Relaxed structures from a DFT study of an O vacancy in a stack of amorphous HfO2 between TiN(001) electrodes

They can include metastable forms and reference structures, such as a clean host or a free molecule. Learned potentials proposed many of the starting structures, and made any amorphous part.

A periodic cell (Hf53N65O105Ti65, net moment 1 μB), relaxed in r2SCAN:
288
Lattice="10.79 0 0 0 10.79 0 -0.3902 -0.1193 27.2244" pbc="T T T"
Ti 2.389 0.727 0.047
N 4.466 1.17 0.049
Ti 5.689 5.736 0.027
N 7.763 6.159 0.047
N 1.134 6.95 0.03
N 9.416 8.655 0.001
N 0.311 0.321 0.058
Ti 6.522 1.684 0.072
N 8.614 1.998 0.064
Ti 10.678 2.318 0.091
Ti 8.154 4.075 0.065
Ti 1.604 4.936 0.053
Ti 9.837 6.56 0.083
Ti 3.228 7.354 0.05
Ti 7.31 8.153 0.068
Ti 0.738 9.048 0.1
Ti 4.862 9.894 0.075
Ti 9.061 10.782 0.114
N 2.382 0.746 2.132
Ti 4.457 1.162 2.125
N 6.524 1.587 2.139
Ti 8.603 1.996 2.149
N 10.683 2.402 2.129
Ti 1.981 2.809 2.097
N 4.037 3.242 2.086
Ti 6.103 3.647 2.089
N 8.182 4.072 2.128
Ti 10.273 4.485 2.085
N 1.555 4.888 2.109
Ti 3.607 5.317 2.076
N 5.69 5.729 2.09
Ti 7.763 6.151 2.137
N 9.844 6.556 2.139
Ti 1.134 6.957 2.142
N 3.211 7.383 2.11
Ti 5.294 7.807 2.129
N 7.353 8.224 2.124
Ti 9.428 8.624 2.081
Ti 2.797 9.46 2.054
N 4.863 9.881 2.139
Ti 6.927 10.316 2.069
Ti 0.305 0.34 2.158
N 0.721 9.044 2.155
N 9.019 10.716 2.154
N 4.443 1.167 4.25
N 8.596 1.99 4.248
Ti 10.67 2.404 4.224
N 1.956 2.821 4.223
Ti 4.027 3.244 4.204
N 6.102 3.654 4.21
Ti 8.179 4.064 4.225
N 10.259 4.481 4.222
Ti 1.555 4.892 4.206
N 3.614 5.31 4.221
Ti 5.675 5.729 4.213
N 7.769 6.144 4.232
N 1.128 6.972 4.226
Ti 3.198 7.398 4.219
N 5.28 7.805 4.215
Ti 7.362 8.237 4.239
N 9.429 8.634 4.245
Ti 0.711 9.059 4.246
N 2.789 9.466 4.237
Ti 4.861 9.876 4.243
N 6.935 10.294 4.241
N 0.297 0.334 4.271
Ti 2.375 0.738 4.26
Ti 6.523 1.564 4.253
Ti 9.847 6.561 4.251
Ti 9.008 10.703 4.276
N 6.515 1.57 6.35
Ti 1.93 2.817 6.348
N 4.018 3.237 6.324
Ti 6.097 3.641 6.321
N 8.176 4.056 6.323
Ti 10.264 4.481 6.336
N 5.688 5.726 6.296
Ti 7.768 6.131 6.343
N 9.845 6.551 6.346
Ti 1.109 6.978 6.306
N 3.2 7.389 6.313
Ti 5.292 7.813 6.301
N 7.361 8.218 6.339
N 0.704 9.056 6.349
N 4.856 9.884 6.35
Ti 0.289 0.347 6.385
N 2.353 0.765 6.361
Ti 4.423 1.186 6.397
Ti 8.584 1.997 6.352
N 10.657 2.408 6.381
N 1.534 4.897 6.36
Ti 3.621 5.29 6.383
Ti 9.442 8.622 6.388
Ti 2.773 9.483 6.417
Ti 6.929 10.283 6.401
N 9.004 10.705 6.391
Ti 5.677 5.755 8.35
Ti 3.199 7.364 8.305
Ti 2.292 0.816 8.418
Ti 6.53 1.558 8.401
Ti 4.021 3.3 8.393
N 6.092 3.642 8.381
Ti 8.165 3.976 8.371
N 10.248 4.478 8.438
N 7.78 6.12 8.446
Ti 9.937 6.52 8.414
N 1.134 6.988 8.416
N 5.279 7.808 8.404
Ti 7.356 8.248 8.39
Ti 0.669 9.013 8.399
Ti 4.909 9.815 8.397
N 8.549 1.967 8.507
Ti 10.624 2.468 8.512
N 1.92 2.842 8.461
Ti 1.49 4.891 8.484
N 3.604 5.34 8.507
N 2.787 9.45 8.52
Ti 8.982 10.721 8.451
N 0.275 0.356 8.602
N 4.412 1.19 8.551
N 9.447 8.621 8.563
N 6.926 10.259 8.612
O 5.706 5.784 10.438
O 10.294 2.294 10.544
O 8.122 4.028 10.462
Hf 7.677 5.969 10.546
O 7.589 8.153 10.504
O 0.685 9.22 10.522
O 2.392 0.6 10.641
O 6.498 1.324 10.636
O 4.02 3.346 10.643
O 1.63 5.179 10.585
O 9.822 6.501 10.568
Hf 2.774 9.284 10.614
O 4.756 10.064 10.627
Hf 4.399 1.418 10.687
Hf 3.738 5.34 10.658
O 8.937 10.637 10.8
O 3.333 7.39 11.007
Hf 0.265 0.591 11.148
Hf 9.643 8.486 11.194
Hf 6.743 9.9 11.236
Hf 8.249 2.26 11.318
Hf 0.515 5.589 12.161
O 5.588 8.528 12.501
O 7.825 6.128 12.577
O 1.206 1.388 12.788
O 4.158 1.603 12.812
O 4.106 5.415 12.771
O 10.424 7.388 12.77
O 8.215 8.952 12.763
O 2.57 9.265 12.784
O -0.145 9.91 12.784
O 9.514 1.616 12.899
O 7.234 3.104 12.907
O 6.956 0.263 12.992
O 9.956 4.346 12.975
O 1.782 3.987 13.06
Hf 3.855 7.496 13.118
Hf 3.682 3.584 13.614
O 1.804 6.656 13.566
Hf 2.691 0.389 13.7
Hf 6.909 7.548 13.656
Hf 8.965 10.655 13.726
Hf 7.981 4.606 13.894
Hf 0.306 2.841 14.015
Hf 0.678 8.438 14.132
Hf 5.976 0.865 14.671
O 6.312 5.657 14.716
O 4.401 10.399 14.657
O 2.432 2.141 14.855
O 5.077 2.558 15.112
O 3.377 7.782 15.137
O 1.714 10.039 15.133
O 9.07 3.588 15.296
O 9.798 9.476 15.281
O 7.948 0.65 15.361
O -0.147 1.364 15.44
O 3.471 4.494 15.429
O 0.696 4.62 15.443
O 8.632 6.213 15.356
O 7.032 8.357 15.457
Hf 2.199 6.049 15.589
O 0.551 7.278 15.951
Hf 9.913 5.295 16.506
Hf 6.593 6.451 16.542
Hf 4.016 9.424 16.462
Hf 3.538 2.64 16.585
O 6.003 10.596 16.582
Hf 9.078 2.127 16.681
Hf 0.435 10.472 16.664
Hf 7.919 9.653 16.814
O 3.506 0.67 17.124
O 5.048 7.793 17.145
O 9.403 0.289 17.462
O 7.3 2.362 17.484
O 2.356 6.347 17.647
O 10.207 3.46 17.701
O 7.835 5.202 17.669
O 2.124 9.266 17.675
O 5.226 5.294 17.804
O 1.133 1.044 18.007
O 4.941 2.623 18.033
O 2.394 3.616 17.97
O 7.472 7.795 17.981
O 10.286 9.012 18.007
O 10.224 6.276 18.318
Hf 0.954 7.643 18.423
O 4.56 9.804 18.542
Hf 5.887 0.838 18.571
Hf 6.505 3.845 18.661
O 7.489 10.351 18.695
Hf 3.468 5.194 18.945
Hf 2.736 0.048 19.036
Hf 0.781 2.796 19.124
Hf 5.536 8.06 19.134
Hf 8.475 6.486 19.444
Hf 9.555 10.29 19.548
O 9.81 1.529 19.72
O 6.914 2.074 19.945
O 3.959 6.996 19.977
O 7.844 4.472 20.135
O 0.727 10.085 20.107
O 4.5 0.984 20.153
O 4.85 4.211 20.227
O 6.549 6.57 20.155
O 8.693 8.493 20.232
O 1.291 7.038 20.33
O 2.02 1.614 20.376
O 2.219 4.344 20.413
O 10.476 3.724 20.571
O 6.027 9.316 20.656
Hf 8.62 2.727 20.815
O 3.085 9.635 20.757
O 9.517 6.253 21.201
Hf 3.474 2.873 21.513
Hf 0.551 5.292 21.527
Hf 5.753 5.419 21.728
Hf 1.533 -0.006 21.831
Hf 2.811 7.647 21.768
Hf 4.754 10.441 21.805
O 9.073 10.653 21.774
Hf 7.703 9.094 21.896
O 3.333 0.98 22.524
O 8.441 2.377 22.742
O 4.975 3.542 22.722
O 4.169 6.191 22.696
O 6.677 7.256 22.693
O 1.731 6.267 22.846
O 4.306 8.682 22.772
O 2.202 3.572 22.934
O 1.737 9.127 22.913
O 0.554 1.225 23.029
O 7.14 4.789 22.967
Hf 8.606 6.192 23.043
O 6.457 10.415 22.962
O 10.117 4.783 23.114
O 9.046 8.201 23.102
Hf 9.448 1.012 23.593
Hf 2.956 5.266 24.349
Hf 5.182 7.581 24.322
Hf 5.932 3.607 24.639
Hf 1.717 2.41 24.678
O 8.566 10.531 24.943
O 5.133 5.577 24.995
O 9.248 6.391 25.041
O 3.083 7.282 24.998
Hf 2.317 9.296 24.981
O 6.101 1.632 25.071
O 10.348 2.311 25.053
O 3.599 3.325 25.092
Hf 9.837 4.325 25.112
O 6.947 8.312 25.126
Hf 9.203 8.481 25.127
O 4.542 9.564 25.123
Hf 6.396 10.468 25.079
O 2.124 0.526 25.153
O 7.853 3.9 25.235
O 1.186 4.579 25.154
O 0.333 8.951 25.21
N 1.593 2.654 27.063
N 5.716 3.577 27.053
N 2.42 9.316 27.136
Ti 3.662 3.108 27.214
N 9.889 4.348 27.21
N 3.228 5.202 27.152
N 4.909 7.675 27.192
N 6.555 10.228 27.186

A periodic cell (Hf53N65O105Ti65, net moment 1 μB), relaxed in r2SCAN:
288
Lattice="10.79 0 0 0 10.79 0 -0.3902 -0.1193 27.2244" pbc="T T T"
Ti 2.405 0.712 0.044
N 4.481 1.154 0.046
Ti 1.622 4.921 0.05
Ti 5.699 5.719 0.024
N 7.777 6.144 0.046
N 1.149 6.934 0.028
Ti 3.242 7.336 0.047
N 9.427 8.641 -0.003
N 0.325 0.306 0.055
Ti 6.537 1.669 0.064
N 8.629 1.983 0.063
Ti 10.695 2.302 0.088
Ti 8.166 4.059 0.061
Ti 9.852 6.549 0.08
Ti 7.321 8.135 0.061
Ti 0.751 9.033 0.099
Ti 4.875 9.875 0.073
Ti 9.072 10.768 0.109
N 2.4 0.73 2.129
Ti 4.477 1.145 2.121
N 6.542 1.571 2.134
Ti 8.62 1.981 2.147
N 10.701 2.387 2.125
Ti 2 2.793 2.094
N 4.056 3.225 2.083
Ti 6.122 3.63 2.088
N 8.199 4.057 2.126
Ti 10.29 4.471 2.085
N 1.573 4.872 2.105
Ti 3.626 5.301 2.077
N 5.708 5.713 2.088
Ti 7.779 6.135 2.135
N 9.861 6.541 2.137
Ti 1.152 6.941 2.14
N 3.228 7.367 2.107
Ti 5.311 7.792 2.127
N 7.37 8.209 2.119
Ti 9.443 8.609 2.077
Ti 2.815 9.445 2.051
N 4.88 9.865 2.137
Ti 6.943 10.3 2.063
Ti 0.323 0.324 2.155
N 0.739 9.029 2.153
N 9.036 10.701 2.15
N 4.465 1.15 4.247
N 8.618 1.976 4.246
Ti 10.693 2.388 4.219
N 1.978 2.804 4.22
Ti 4.049 3.226 4.202
N 6.123 3.638 4.208
Ti 8.201 4.05 4.223
N 10.281 4.467 4.218
Ti 1.577 4.877 4.201
N 3.635 5.293 4.219
Ti 5.697 5.712 4.212
N 7.789 6.129 4.23
Ti 9.867 6.548 4.249
N 1.149 6.956 4.223
Ti 3.22 7.384 4.217
N 5.302 7.789 4.213
Ti 7.381 8.221 4.24
N 9.45 8.62 4.242
Ti 0.734 9.044 4.239
N 2.812 9.45 4.237
Ti 4.884 9.859 4.239
N 6.957 10.279 4.242
N 0.32 0.318 4.265
Ti 2.398 0.719 4.257
Ti 6.545 1.549 4.255
Ti 9.031 10.688 4.276
N 6.543 1.557 6.345
Ti 1.957 2.803 6.342
N 4.043 3.218 6.321
Ti 6.121 3.625 6.316
N 8.202 4.045 6.325
Ti 10.293 4.467 6.329
N 5.712 5.709 6.296
Ti 7.794 6.119 6.34
N 9.868 6.537 6.347
Ti 1.129 6.959 6.302
N 3.225 7.371 6.31
Ti 5.319 7.795 6.299
N 7.387 8.202 6.332
N 0.731 9.04 6.348
N 4.884 9.867 6.35
Ti 0.314 0.333 6.378
N 2.381 0.749 6.359
Ti 4.454 1.169 6.397
Ti 8.611 1.984 6.351
N 10.684 2.393 6.374
N 1.559 4.881 6.355
Ti 3.641 5.269 6.378
Ti 9.466 8.609 6.386
Ti 2.803 9.465 6.423
Ti 6.958 10.269 6.409
N 9.031 10.692 6.381
Ti 5.7 5.725 8.349
Ti 3.226 7.345 8.293
Ti 2.322 0.788 8.416
Ti 6.559 1.575 8.391
Ti 4.041 3.272 8.393
N 6.12 3.628 8.38
Ti 8.2 3.993 8.378
N 10.277 4.467 8.428
Ti 9.954 6.51 8.415
N 1.159 6.969 8.412
N 5.303 7.784 8.402
Ti 7.377 8.21 8.378
Ti 0.711 8.995 8.399
Ti 4.935 9.79 8.397
Ti 9.035 10.708 8.439
N 8.584 1.968 8.52
Ti 10.662 2.455 8.507
N 1.95 2.824 8.451
Ti 1.511 4.88 8.479
N 3.623 5.319 8.507
N 7.799 6.11 8.467
N 2.824 9.427 8.529
N 0.311 0.34 8.583
N 4.447 1.157 8.559
N 9.481 8.606 8.563
N 6.96 10.242 8.636
O 8.198 4.081 10.446
O 5.705 5.748 10.441
O 10.383 2.302 10.524
O 7.587 8.148 10.465
O 0.733 9.212 10.522
O 2.44 0.571 10.635
O 6.554 1.371 10.554
O 4.041 3.308 10.621
O 1.632 5.17 10.592
Hf 7.652 6.006 10.602
O 9.841 6.481 10.579
Hf 2.826 9.275 10.62
Hf 4.445 1.387 10.696
Hf 3.733 5.293 10.658
O 8.987 10.655 10.692
O 4.851 10.001 10.75
O 3.349 7.364 11.059
Hf 6.924 10.029 11.059
Hf 0.287 0.567 11.167
Hf 8.326 2.288 11.249
Hf 9.688 8.466 11.173
Hf 0.458 5.553 12.151
O 7.863 6.193 12.63
O 8.23 8.986 12.618
O 1.255 1.307 12.791
O 4.158 1.577 12.783
O 9.562 1.57 12.813
O 7.191 3.116 12.751
O 4.078 5.351 12.766
O 10.418 7.386 12.785
O 2.538 9.207 12.812
O -0.183 9.896 12.761
O 6.941 0.296 12.868
O 1.781 3.938 13.02
O 9.918 4.286 12.991
Hf 3.714 7.381 13.137
O 5.529 8.05 13.113
Hf 3.688 3.528 13.62
O 1.728 6.552 13.57
Hf 2.768 0.357 13.723
Hf 7.849 4.558 13.801
Hf 8.898 10.626 13.767
Hf 0.347 2.783 13.927
Hf 7.244 7.659 13.963
Hf 0.696 8.458 14.139
Hf 6.087 0.78 14.692
O 6.285 5.553 14.731
O 4.417 10.353 14.729
O 2.462 2.124 14.816
O 7.395 9.486 14.946
O 8.024 1.219 15.114
O 5.085 2.482 15.09
O 3.179 7.746 15.149
O 1.768 10.05 15.182
O 9.938 9.543 15.257
O 8.8 3.913 15.446
O 3.422 4.474 15.417
O 0.557 4.625 15.42
O -0.091 1.521 15.488
O 8.44 6.639 15.483
Hf 2.065 5.965 15.62
O 0.408 7.224 15.9
Hf 3.817 9.406 16.436
Hf 9.796 5.477 16.469
Hf 9.015 2.269 16.631
Hf 3.575 2.619 16.572
Hf 6.413 6.357 16.552
Hf 0.409 10.59 16.644
O 6.189 -0.022 16.692
Hf 7.972 9.611 16.901
O 3.335 0.669 17.07
O 4.93 7.797 17.086
O 9.311 0.372 17.349
O 7.364 2.42 17.678
O 10.209 3.588 17.688
O 7.742 5.254 17.75
O 2.171 6.349 17.68
O 2.031 9.278 17.7
O 5.062 5.215 17.789
O 7.334 7.862 17.903
O 4.952 2.54 18.025
O 2.39 3.585 17.957
O 10.178 9.096 17.976
O 1.031 1.063 18.095
O 10.102 6.386 18.326
Hf 0.844 7.724 18.496
O 4.513 9.862 18.473
Hf 5.957 0.833 18.645
Hf 6.41 3.86 18.716
O 7.558 10.399 18.824
Hf 3.333 5.202 18.941
Hf 2.699 0.096 19.04
Hf 0.703 2.856 19.107
Hf 5.4 8.095 19.095
Hf 8.369 6.518 19.461
Hf 9.528 10.36 19.574
O 9.753 1.579 19.748
O 3.827 7.04 19.923
O 6.837 2.11 20.07
O 6.41 6.607 20.086
O 0.712 10.038 20.101
O 4.453 0.993 20.169
O 4.732 4.212 20.226
O 8.667 8.485 20.208
O 7.657 4.528 20.268
O 1.972 1.625 20.399
O 2.1 4.341 20.393
O 1.191 7.069 20.376
O 10.371 3.797 20.544
O 5.977 9.329 20.618
O 3.071 9.64 20.747
Hf 8.559 2.776 20.857
O 9.417 6.256 21.215
Hf 3.444 2.85 21.493
Hf 0.479 5.333 21.511
Hf 5.767 5.37 21.7
Hf 1.513 -0.021 21.823
Hf 2.792 7.639 21.766
Hf 4.728 10.444 21.805
O 9.071 10.635 21.775
Hf 7.675 9.08 21.864
O 3.308 0.966 22.539
O 6.672 7.237 22.639
O 4.981 3.512 22.697
O 4.174 6.173 22.658
O 8.432 2.371 22.77
O 1.725 6.239 22.831
O 4.289 8.67 22.765
O 2.215 3.553 22.939
O 1.725 9.115 22.912
O 0.549 1.21 23.036
O 7.101 4.786 23.035
O 6.446 10.391 22.951
O 10.09 4.792 23.114
Hf 8.567 6.196 23.075
O 9.011 8.207 23.105
Hf 9.448 0.999 23.598
Hf 2.962 5.241 24.315
Hf 5.176 7.561 24.299
Hf 5.941 3.597 24.618
Hf 1.731 2.39 24.671
O 8.569 10.52 24.947
O 5.125 5.562 24.984
O 3.089 7.263 24.98
Hf 2.326 9.28 24.973
O 6.115 1.616 25.064
O 10.357 2.3 25.054
O 3.613 3.308 25.087
Hf 9.849 4.314 25.11
O 1.198 4.564 25.148
O 9.26 6.387 25.054
O 6.946 8.283 25.11
Hf 9.212 8.477 25.124
O 4.547 9.544 25.118
Hf 6.399 10.45 25.07
O 2.133 0.508 25.156
O 7.868 3.883 25.244
O 0.342 8.936 25.209
N 1.608 2.639 27.061
N 5.73 3.562 27.053
N 2.433 9.298 27.131
Ti 3.678 3.093 27.209
N 9.904 4.334 27.209
N 3.242 5.185 27.16
N 4.92 7.658 27.192
N 6.567 10.21 27.178

A periodic cell (Hf53N65O105Ti65), relaxed in HSE06:
288
Lattice="10.79 0 0 0 10.79 0 -0.3902 -0.1193 27.2244" pbc="T T T"
N 6.898 10.315 0
N 0.258 0.302 0.077
Ti 2.303 0.723 0.081
N 4.403 1.135 0.112
Ti 6.479 1.638 0.101
N 8.545 1.98 0.071
Ti 10.622 2.265 0.123
Ti 3.963 3.21 0.067
Ti 8.077 4.086 0.092
Ti 1.559 4.883 0.086
Ti 5.568 5.714 0.082
N 7.711 6.14 0.068
Ti 9.803 6.582 0.059
N 1.067 6.924 0.059
Ti 3.154 7.313 0.081
Ti 7.284 8.094 0.094
Ti 0.619 9.062 0.12
Ti 4.841 9.875 0.111
Ti 9.007 10.754 0.133
Ti 9.402 8.553 2.047
N 2.324 0.716 2.15
N 10.621 2.386 2.127
Ti 1.907 2.783 2.125
N 3.987 3.219 2.109
Ti 6.082 3.582 2.073
N 8.129 4.049 2.137
Ti 10.192 4.501 2.072
N 1.499 4.864 2.114
Ti 3.548 5.336 2.071
N 5.644 5.705 2.113
N 9.792 6.533 2.145
N 3.158 7.358 2.131
N 7.307 8.197 2.128
Ti 2.759 9.418 2.051
Ti 6.851 10.32 2.062
Ti 0.253 0.307 2.184
Ti 4.416 1.092 2.156
N 6.484 1.554 2.163
Ti 8.565 2.013 2.152
Ti 7.726 6.094 2.153
Ti 1.07 6.924 2.164
Ti 5.249 7.815 2.159
N 0.678 9.017 2.163
N 4.809 9.846 2.158
N 8.976 10.691 2.154
N 4.405 1.138 4.244
N 8.562 1.964 4.228
Ti 10.636 2.345 4.189
N 1.923 2.788 4.234
Ti 3.989 3.24 4.162
N 6.069 3.621 4.208
Ti 8.132 4.028 4.194
N 10.221 4.457 4.209
Ti 1.56 4.852 4.175
N 3.569 5.281 4.223
Ti 5.599 5.706 4.199
N 7.739 6.117 4.224
N 1.089 6.949 4.211
Ti 3.166 7.362 4.215
N 5.25 7.775 4.204
N 9.397 8.605 4.234
Ti 0.662 9.072 4.214
N 2.756 9.443 4.235
Ti 4.829 9.815 4.22
N 6.899 10.263 4.244
N 0.266 0.31 4.261
Ti 2.325 0.705 4.272
Ti 6.505 1.521 4.281
Ti 9.826 6.551 4.284
Ti 7.325 8.224 4.256
Ti 8.987 10.681 4.293
N 2.337 0.748 6.331
N 6.5 1.549 6.319
Ti 8.535 1.991 6.333
Ti 1.92 2.795 6.313
N 3.998 3.21 6.288
Ti 6.055 3.614 6.294
N 8.151 4.033 6.305
Ti 10.259 4.485 6.313
N 1.506 4.868 6.33
N 5.669 5.694 6.273
Ti 7.777 6.096 6.319
N 9.818 6.514 6.331
Ti 1.049 6.936 6.256
N 3.18 7.353 6.289
Ti 5.309 7.777 6.258
N 7.345 8.179 6.305
N 0.686 9.028 6.326
N 4.843 9.854 6.319
Ti 0.268 0.32 6.351
Ti 4.422 1.19 6.368
N 10.634 2.38 6.359
Ti 3.583 5.214 6.394
Ti 9.405 8.55 6.381
Ti 2.785 9.471 6.418
Ti 6.895 10.243 6.429
N 8.98 10.673 6.358
Ti 3.186 7.343 8.228
Ti 6.55 1.592 8.333
N 6.075 3.612 8.338
Ti 5.637 5.716 8.31
Ti 7.329 8.169 8.327
Ti 2.253 0.756 8.35
N 1.912 2.816 8.4
Ti 3.994 3.304 8.372
Ti 8.158 3.936 8.353
N 10.231 4.444 8.408
Ti 1.502 4.876 8.44
N 7.76 6.08 8.417
Ti 9.922 6.483 8.364
N 1.121 6.953 8.375
N 5.266 7.776 8.375
Ti 0.71 8.964 8.36
Ti 4.852 9.741 8.368
Ti 9.075 10.725 8.379
N 0.292 0.33 8.535
N 4.406 1.143 8.495
N 8.563 1.937 8.483
Ti 10.584 2.454 8.469
N 3.575 5.335 8.487
N 2.775 9.42 8.48
N 9.463 8.594 8.561
N 6.935 10.226 8.6
O 5.686 5.755 10.37
O 0.751 9.224 10.446
O 6.513 1.442 10.476
O 10.307 2.253 10.513
O 8.069 3.962 10.486
Hf 7.655 5.934 10.536
O 9.761 6.457 10.514
O 7.577 8.127 10.495
O 2.441 0.577 10.61
Hf 4.415 1.417 10.579
O 3.996 3.323 10.579
O 1.619 5.171 10.564
Hf 3.734 5.311 10.619
Hf 2.836 9.26 10.567
O 4.828 10.021 10.672
Hf 6.897 10.044 10.737
O 9.018 10.62 10.674
Hf 9.711 8.451 11.043
O 3.36 7.37 11.06
Hf 0.365 0.593 11.157
Hf 8.314 2.191 11.306
Hf 0.566 5.531 12.172
O 7.175 0.285 12.582
O 7.747 5.895 12.557
O -0.154 7.41 12.583
O -0.042 9.929 12.671
O 1.326 1.381 12.804
O 4.34 1.618 12.768
O 4.16 5.384 12.753
O 8.443 8.832 12.777
O 2.655 9.25 12.79
O 9.614 1.572 12.877
O 9.976 4.252 12.928
O 1.825 3.992 13.042
O 5.698 8.047 13.045
O 7.226 2.861 13.117
Hf 3.864 7.434 13.107
O 1.87 6.636 13.604
Hf 9.023 10.595 13.638
Hf 2.837 0.397 13.721
Hf 3.729 3.622 13.663
Hf 7.414 7.455 13.795
Hf 0.379 2.869 14.032
Hf 8.063 4.495 13.983
Hf 0.784 8.484 14.005
Hf 6.098 1.175 14.111
O 4.586 10.626 14.714
O 2.57 2.158 14.838
O 8.993 6.258 14.841
O 6.493 5.688 14.854
O 5.169 2.681 15.048
O 7.679 0.307 15.124
O 3.553 7.752 15.14
O 10.054 9.5 15.105
O 1.906 10.023 15.139
O 9.298 3.642 15.378
O 0.813 4.694 15.388
O -0.03 1.458 15.505
O 3.529 4.528 15.463
Hf 2.287 6.108 15.644
O 7.121 8.265 15.631
O 0.614 7.297 15.934
Hf 10.023 5.52 16.355
Hf 4.026 9.602 16.52
Hf 3.705 2.606 16.588
Hf 6.305 6.596 16.633
Hf 0.474 10.462 16.563
Hf 7.677 9.837 16.861
Hf 9.495 2.298 16.977
O 5.889 10.563 16.97
O 7.608 2.669 17.12
O 9.329 0.275 17.217
O 3.27 0.71 17.155
O 7.848 5.546 17.372
O 4.811 7.878 17.369
O 2.317 6.314 17.727
O 2.12 9.281 17.697
O -0.239 3.806 17.761
O 5.212 5.23 17.864
O 5.177 2.416 17.97
O 2.611 3.497 18.049
O 10.411 9.151 17.979
O 0.888 1.015 18.121
O 10.171 6.484 18.237
O 7.192 7.951 18.162
Hf 6.707 3.826 18.367
Hf 0.966 7.679 18.472
O 4.416 9.943 18.738
O 7.642 10.603 18.846
Hf 5.89 0.787 18.951
Hf 3.433 5.148 19.02
Hf 2.567 0.018 19.09
Hf 0.826 2.898 19.253
Hf 8.433 6.658 19.349
Hf 5.418 8.143 19.325
O 9.662 1.833 19.396
Hf 9.694 10.534 19.35
O 8.118 4.611 19.599
O 6.989 2.33 19.84
O 3.975 6.93 20.142
O 8.873 8.665 20.12
O 0.785 10.167 20.18
O 2.103 1.637 20.438
O 4.684 4.172 20.364
O 2.041 4.411 20.357
O 6.603 6.755 20.405
O 1.308 7.125 20.384
O 4.698 1.171 20.589
O 6.081 9.562 20.641
O -0.28 3.639 20.793
Hf 8.528 3.093 20.903
O 3.116 9.698 20.878
O 9.505 6.321 21.144
Hf 0.492 5.372 21.537
Hf 3.587 2.808 21.628
O 9.257 -0.002 21.73
Hf 7.906 9.373 21.712
Hf 5.659 5.395 21.77
Hf 1.565 0.02 21.942
Hf 2.794 7.629 21.879
O 7.479 4.608 22.031
Hf 4.759 10.429 22.019
O 3.319 0.954 22.715
O 8.392 2.325 22.753
O 4.011 6.106 22.794
O 4.442 8.541 22.772
O 5.065 3.583 22.879
Hf 8.503 6.126 22.93
O 1.613 6.29 22.907
O 2.259 3.563 22.995
O 8.743 8.191 23.042
O 1.787 9.143 22.999
O 6.542 10.405 23.01
O 0.565 1.266 23.113
O 10.057 4.808 23.126
O 6.517 6.643 23.189
Hf 9.431 1.064 23.651
Hf 2.865 5.237 24.389
Hf 5.109 7.471 24.475
Hf 1.642 2.4 24.705
Hf 5.725 3.497 24.901
O 9.203 6.397 25.016
O 8.539 10.521 24.953
O 10.268 2.329 25.103
O 7.694 4.006 25.112
Hf 9.722 4.354 25.122
O 4.958 5.501 25.135
O 2.985 7.264 25.059
Hf 9.12 8.443 25.108
Hf 2.25 9.282 25.084
O 4.47 9.564 25.13
Hf 6.372 10.391 25.118
O 2.032 0.52 25.249
O 6.014 1.543 25.164
O 3.515 3.261 25.183
O 1.093 4.523 25.188
O 6.881 8.296 25.202
O 0.255 8.932 25.222
N 1.523 2.632 27.118
N 5.637 3.542 27.118
N 9.815 4.329 27.217
N 3.142 5.163 27.177
N 4.854 7.653 27.2
N 8.946 8.528 27.207
N 2.358 9.303 27.196
